Relaxed structures from a DFT study of AlCl3 adsorbed on bare InP(110)

They can include metastable forms and reference structures, such as a clean host or a free molecule. Learned potentials proposed many of the starting structures, and made any amorphous part.

A slab (AlCl3In30P30), relaxed in r2SCAN+rVV10 with the first 24 atoms held:
64
Lattice="12.4857 0 0 0 11.7716 0 0 0 30" pbc="T T F"
P 2.082 1.655 5
P 6.243 1.657 5.001
P 10.404 1.655 5
P 2.081 7.543 5.002
P 6.243 7.545 5.001
P 10.405 7.543 5.002
In 0 0.414 5.651
In 4.163 0.413 5.651
In 8.323 0.413 5.651
In 0 6.3 5.651
In 4.162 6.301 5.651
In 8.323 6.301 5.651
In 2.083 2.927 7.23
In 6.243 2.928 7.231
In 10.403 2.927 7.23
In 2.08 8.813 7.234
In 6.243 8.815 7.232
In 10.406 8.813 7.234
P 0 4.403 7.308
P 4.162 4.407 7.311
P 8.323 4.407 7.311
P 0 10.293 7.313
P 4.161 10.292 7.313
P 8.325 10.292 7.313
In 0.022 0.004 9.39
In 8.302 0.003 9.39
P 2.092 1.508 9.397
P 6.232 1.507 9.397
P 10.404 1.473 9.359
In 0.007 5.91 9.383
In 4.162 5.889 9.401
In 8.316 5.913 9.386
P 2.088 7.397 9.391
P 6.235 7.399 9.39
P 10.405 7.402 9.39
In 4.162 11.759 9.406
In 10.404 3.018 11.384
In 2.075 2.944 11.543
In 6.249 2.943 11.542
P 0.012 4.438 11.452
P 4.162 4.412 11.493
P 8.312 4.439 11.453
P 0.002 10.271 11.461
P 4.162 10.251 11.477
P 8.322 10.27 11.46
In 2.073 8.758 11.588
In 6.25 8.758 11.588
In 10.405 8.77 11.583
In 0.154 0.354 13.125
In 4.161 0.38 13.114
In 8.168 0.352 13.124
In 4.162 6.294 13.191
In 8.369 6.181 13.308
In 12.44 6.181 13.308
P 10.403 1.523 13.505
P 2.125 1.684 13.805
P 6.198 1.683 13.805
P 2.058 7.502 13.811
P 6.265 7.502 13.81
P 10.405 7.569 13.797
Al 10.403 3.002 15.345
Cl 8.628 4.294 15.289
Cl 12.18 4.29 15.288
Cl 10.399 1.908 17.139
